Relaxed structures from a DFT study of the aqueous cleavage of the In-O bond of InF2(H2O)-OIn(OH)2(H2O) (a cluster model of In2O3) by OH⁻; 3 further explicit waters, hydrolysis

They can include metastable forms and fragments. Learned potentials proposed many of the starting structures.

The reactants' complex (2 F, 13 H, 2 In and 9 O atoms, charge -1, singlet), relaxed in B3LYP-D4 in a continuum of water:
26
pbc="F F F"
O 2.207 -0.342 -0.875
In 0.319 -0.668 -1.751
O -0.001 -1.103 -3.75
O -0.03 -2.548 -0.799
O -1.211 0.19 -0.519
In -0.661 1.534 1.118
O -1.666 -0.112 2.399
F -2.511 2.498 0.995
F -0.215 2.492 2.915
O 1.237 0.305 1.453
O 0.531 1.541 -2.452
O 0.456 2.771 -0.198
O -0.031 -2.126 1.77
H 2.659 0.391 -1.319
H -0.225 -2.043 -3.832
H 0.062 3.654 -0.247
H 0.628 -3.2 -1.082
H -1.15 -0.955 2.261
H -1.613 0.083 3.348
H -1.803 -0.508 -0.198
H -0.226 1.815 -2.992
H 0.486 2.105 -1.593
H 1.701 0.126 0.567
H 0.954 -0.593 1.742
H 0.123 -2.945 2.262
H -0.02 -2.362 0.778

The products' complex (2 F, 13 H, 2 In and 9 O atoms, charge -1, singlet), relaxed in B3LYP-D4 in a continuum of water:
26
pbc="F F F"
O -0.743 0.783 1.838
In 0.95 1.375 0.715
O 2.083 -0.112 1.75
O 1.754 3.221 1.232
O 1.606 0.667 -1.174
In -1.581 -1.242 -1.429
O 0.564 -1.612 -1.437
F -2.654 -2.987 -1.443
F -1.514 -1.154 -3.506
O -1.497 -1.416 0.795
O -0.621 2.512 -0.607
O -2.361 0.675 -1.209
O 1.045 -2.415 1.101
H -1.446 1.441 1.728
H 3 -0.094 1.44
H -2.804 0.932 -2.032
H 2.418 3.092 1.925
H 1.03 -0.674 -1.385
H 0.826 -2.054 -0.588
H 1.281 1.251 -1.876
H -1.327 1.822 -0.858
H -1.089 3.19 -0.096
H -1.251 -0.505 1.221
H -0.725 -1.982 1.03
H 1.504 -1.557 1.401
H 1.551 -3.155 1.465
